Relaxed surfaces of LaAcBe2O5 (Cc)

Miller indices refer to the conventional cell with roughly a = 7.6 Å, b = 7.4 Å, c = 7.5 Å, beta = 87.7°. A slab's termination, or an adsorbate's site, needn't be the most stable one. Unless it was free, the lattice is the bulk crystal's, which may come from another functional.

A (11-2) slab (8 Ac, 16 Be, 8 La and 40 O atoms), relaxed in r2SCAN with the first 30 atoms held:
72
Lattice="5.3209 0 0 -0.4212 13.2163 0 0 0 27.6097" pbc="T T F"
Be 4.169 7.533 11.595
La 3.451 10.595 11.686
La 4.031 4.296 11.901
O 2.659 2.166 12.122
O -0.028 2.123 12.16
O -0.209 8.756 12.178
Ac 0.86 13.152 12.467
Ac 1.436 6.849 12.68
Be 0.745 9.97 12.715
Be 1.29 2.792 12.894
O 1.182 4.371 12.946
O 3.916 6.514 12.901
O 2.128 9.524 13.416
O -0.274 10.949 13.635
O 2.738 12.458 13.975
O 3.897 4.221 14.323
O 1.376 2.057 14.397
Be 3.905 5.83 14.431
Be 4.066 11.9 14.632
La 3.769 1.746 14.723
La 3.928 8.664 14.938
O -0.131 6.49 15.198
O 2.556 6.533 15.159
O -0.313 13.123 15.215
Ac 1.178 4.303 15.505
Ac 1.333 11.217 15.717
Be 1.063 1.121 15.752
Be 1.187 7.16 15.931
O 3.813 10.881 15.939
O 1.079 8.738 15.983
O 2.92 3.66 8.008
O 3.735 8.629 8.291
O 1.197 6.554 8.383
La 3.445 6.194 8.583
Be 3.652 10.089 8.615
Be 4.104 3.367 8.83
O 2.379 10.947 8.999
La 3.678 13.005 8.989
O 4.907 10.957 9.052
O 5.142 4.378 9.309
Ac 0.94 8.697 9.387
O 1.384 0.023 9.545
Ac 1.522 2.665 9.73
Be 0.814 5.652 9.665
Be 0.992 11.613 9.676
O 4.1 2.074 9.753
O 2.204 5.104 10.371
O -0.2 6.623 10.569
O 2.819 8.124 10.924
O 3.62 13.088 11.213
O 1.045 10.968 11.256
Be 4.027 1.484 11.414
O 2.487 0.584 16.313
O 0.027 2.031 16.623
O 2.988 3.465 16.945
O 1.311 6.503 17.372
O 3.805 8.699 17.505
Be 4.375 3.011 17.619
Be 3.758 10.317 17.56
O 0.031 4.282 17.926
La 3.595 5.942 17.939
La 4.251 0.013 18.001
O -0.189 10.986 18.195
O 2.399 11.065 18.179
Ac 0.816 8.613 18.511
Be 1.082 11.806 18.636
Be 0.851 5.56 18.734
O 1.351 0.053 18.942
O 4.113 2.051 18.929
Ac 1.672 2.603 18.96
O 2.142 4.96 19.376
O -0.132 6.644 19.417

A (010) slab (12 Ac, 24 Be, 12 La and 60 O atoms), relaxed in r2SCAN with the first 40 atoms held:
108
Lattice="7.5975 0 0 -0.6019 15.0912 0 0 0 27.0196" pbc="T T F"
O 3.673 3.784 11.626
O 3.372 11.33 11.626
O 3.824 0.011 11.668
O 3.523 7.557 11.668
Ac 1.754 1.512 11.907
La 5.719 2.33 11.911
Ac 1.453 9.057 11.907
La 5.418 9.876 11.911
O 6.741 4.362 12.759
O 6.44 11.908 12.759
O 0.466 6.918 12.909
O 0.165 14.464 12.909
Be 3.41 4.003 13.24
Be 3.109 11.549 13.24
Be 3.754 7.304 13.267
Be 3.453 14.85 13.267
O 7.476 1.885 13.538
O 1.764 3.728 13.517
O 3.527 5.658 13.482
O 5.412 7.501 13.503
O 7.175 9.431 13.538
O 1.463 11.274 13.517
O 3.226 13.204 13.482
O 5.111 15.046 13.503
Be 7.359 0.231 13.779
Be 0.106 3.531 13.752
Be 7.058 7.776 13.779
Be -0.195 11.077 13.752
O 4.416 3.145 14.111
O 4.115 10.691 14.111
O 3.092 0.589 14.26
O 2.791 8.135 14.26
Ac 5.402 5.284 15.112
La 1.77 6.103 15.109
Ac 5.101 12.83 15.112
La 1.469 13.649 15.109
O 0.025 0.011 15.394
O -0.126 3.784 15.352
O -0.276 7.557 15.394
O -0.426 11.33 15.352
O 7.227 3.227 7.92
O 6.927 10.773 7.92
Ac 5.632 1.405 8.424
La 1.716 2.654 8.439
Ac 5.331 8.95 8.424
La 1.415 10.2 8.439
O 2.872 4.277 9.161
O 4.303 7.008 9.226
O 2.571 11.822 9.161
O 4.002 14.554 9.226
Be 6.995 4.03 9.353
Be 6.694 11.576 9.353
O 7.284 5.651 9.653
Be 0.105 7.134 9.731
O 6.984 13.197 9.653
Be -0.196 14.68 9.731
O 1.859 0.043 9.779
O 3.697 1.864 9.757
O 1.559 7.589 9.779
O 3.396 9.41 9.757
O 5.532 3.64 9.871
O 5.232 11.186 9.871
Be 3.489 0.21 10.003
Be 3.922 3.507 10.03
Be 3.188 7.756 10.003
Be 3.621 11.052 10.03
O 6.928 0.598 10.268
O 6.627 8.144 10.268
O 0.55 3.176 10.378
O 0.249 10.721 10.378
La 5.384 6.009 11.146
La 5.083 13.555 11.146
Ac 1.552 5.237 11.363
Ac 1.251 12.783 11.363
Ac 5.501 1.464 15.656
Ac 5.2 9.01 15.656
La 1.735 2.236 15.874
La 1.435 9.782 15.874
O 4.199 6.948 16.641
O 3.898 14.494 16.641
O 2.979 4.371 16.752
O 2.678 11.917 16.752
Be 7.137 3.983 17.016
Be -0.027 7.28 16.989
Be 6.836 11.529 17.016
Be -0.328 14.825 16.989
O 1.583 7.413 17.149
O 1.282 14.959 17.149
O 5.508 3.816 17.241
O 5.207 11.362 17.241
Be 4.054 3.361 17.289
O 7.345 5.637 17.262
Be 3.753 10.907 17.289
O 7.044 13.183 17.262
O 3.636 1.878 17.366
O 3.335 9.424 17.366
Be 3.347 0.258 17.667
Be 3.046 7.803 17.667
O 0.655 3.235 17.793
O 0.354 10.781 17.793
O 6.821 0.504 17.858
O 6.52 8.049 17.858
Ac 1.682 5.178 18.596
La 5.364 6.427 18.58
Ac 1.381 12.723 18.596
La 5.063 13.973 18.58
O 3.278 7 19.1
O 2.977 14.546 19.1

A (100) slab (6 Ac, 12 Be, 6 La and 30 O atoms), relaxed in r2SCAN with the first 22 atoms held:
54
Lattice="7.4516 0 0 0 7.5516 0 0 0 26.7335" pbc="T T F"
O 1.113 3.613 11.242
O 6.339 7.389 11.242
Be 2.132 0.214 11.696
Be 5.319 3.99 11.696
O 3.747 0.444 11.95
O 5.561 2.341 11.879
O 3.705 4.22 11.95
O 1.891 6.117 11.879
Be 5.346 0.706 12.171
Be 2.106 4.481 12.171
O 1.262 1.112 12.666
O 6.19 4.887 12.666
Ac 7.191 2.789 13.737
Ac 0.261 6.565 13.737
O 5.582 0.575 13.836
O 1.87 4.351 13.836
La 3.462 1.978 13.936
La 3.99 5.754 13.936
O 4.838 3.765 15.038
O 2.613 7.54 15.038
Be 5.858 0.366 15.491
Be 1.593 4.141 15.491
O 1.824 2.221 8.178
Be 1.416 3.718 8.182
O 5.628 5.996 8.178
Be 6.035 7.494 8.182
O 0.086 0.172 8.312
O 7.366 3.948 8.312
Be 1.429 0.798 8.51
Be 6.023 4.574 8.51
O 5.062 0.957 8.883
O 2.389 4.733 8.883
O 1.945 0.384 9.989
Ac 3.423 2.554 9.974
O 5.506 4.16 9.989
Ac 4.029 6.33 9.974
La 7.09 1.982 10.076
La 0.362 5.758 10.076
O 0.012 0.668 15.71
O 1.893 2.51 15.7
O 7.44 4.444 15.71
O 5.558 6.285 15.7
Be 1.646 0.822 15.998
Be 5.805 4.598 15.998
O 4.968 1.249 16.527
O 2.484 5.025 16.527
O 1.919 0.635 17.621
Ac 3.367 3.031 17.551
O 5.533 4.411 17.621
Ac 4.085 6.807 17.551
La 7.183 1.789 17.852
La 0.268 5.565 17.852
O 1.108 3.576 18.644
O 6.343 7.352 18.644

A (11-1) slab (12 Ac, 24 Be, 12 La and 60 O atoms), relaxed in r2SCAN with the first 46 atoms held:
108
Lattice="9.3608 0 0 0.3615 10.6357 0 0 0 28.7477" pbc="T T F"
Ac 1.317 3.739 12.122
Ac 1.498 9.057 12.122
O 0.844 1.274 12.223
O 5.592 3.972 12.191
O 1.024 6.592 12.223
O 5.773 9.29 12.191
O 3.338 5.317 12.266
O 3.519 10.635 12.266
La 5.111 1.594 12.398
La 5.292 6.912 12.398
O 7.576 1.383 12.823
O 7.757 6.7 12.823
Be 4.279 4.33 13.168
Be 4.46 9.647 13.168
Be 9.062 1.324 13.448
Be 9.243 6.642 13.448
O 3.583 2.97 13.687
O 3.764 8.288 13.687
Ac 7.363 4.109 13.968
Ac 7.544 9.427 13.968
O 0.033 0.027 14.387
O 4.76 0.009 14.357
O 0.176 2.658 14.365
O 0.214 5.345 14.387
O 4.941 5.327 14.357
O 0.356 7.976 14.365
La 2.214 1.215 14.848
La 2.395 6.533 14.848
O 6.154 2.272 15.168
O 6.335 7.589 15.168
Be 0.564 4.014 15.298
Be 0.745 9.332 15.298
Be 5.369 0.97 15.609
Be 5.55 6.288 15.609
O 2.043 4.072 15.86
O 2.224 9.39 15.86
Ac 4.464 3.735 16.413
Ac 4.645 9.053 16.413
O 3.99 1.27 16.514
O 8.739 3.969 16.482
O 4.171 6.588 16.514
O 8.92 9.286 16.482
O 6.484 5.313 16.557
O 6.665 10.631 16.557
La 8.258 1.59 16.689
La 8.439 6.908 16.689
O 2.276 3.819 7.884
O 2.5 9.281 7.921
La 2.131 1.482 8.192
La 2.01 6.645 8.177
O 9.448 5.387 8.363
O 4.366 1.293 8.547
Be 0.773 3.997 8.476
O 4.512 6.641 8.618
O 0.288 2.592 9.043
Be 1.522 9.354 9.086
Be 5.608 1.306 9.414
Be 5.822 6.599 9.405
Ac 4.124 4.1 9.547
O 0.739 8.129 9.52
Ac 4.451 9.204 9.463
O 6.181 0.009 10.036
O 1.866 10.589 10.048
O 6.222 2.558 10.125
O 6.334 5.316 10.084
O 6.507 7.874 10.059
O 2.026 5.365 10.151
La 8.619 6.421 10.415
La 8.339 1.259 10.567
O 2.913 2.263 10.788
Be 6.73 3.972 10.929
Be 6.962 9.317 10.948
O 3.268 7.677 10.962
Be 2.199 0.955 11.328
Be 2.458 6.322 11.345
O 8.246 3.951 11.481
O 8.416 9.455 11.549
O 1.396 1.449 17.245
O 1.539 6.644 17.18
Be 7.422 4.326 17.441
Be 7.602 9.62 17.427
Be 2.908 1.308 17.815
Be 3.009 6.604 17.776
O 6.83 8.247 17.921
O 6.686 3.003 18.014
Ac 1.205 3.982 18.226
Ac 1.306 9.454 18.404
O 7.762 0.029 18.584
O 3.417 5.265 18.646
O 3.485 2.677 18.707
O 8.139 5.287 18.692
O 3.545 7.994 18.734
O 3.67 10.581 18.655
La 5.519 1.068 19.029
La 5.515 6.647 19.193
Be 4.012 4.008 19.352
O 9.235 7.696 19.371
Be 4.171 9.301 19.375
O 9.121 2.474 19.524
Be 8.374 6.509 19.665
Be 8.573 1.049 19.986
O 5.466 9.315 20.137
O 5.214 4.264 20.21
O 0.408 10.462 20.516
Ac 7.413 3.716 20.635
O 7.055 1.304 20.756
O 7.305 6.56 20.771
Ac 7.832 9.165 20.794
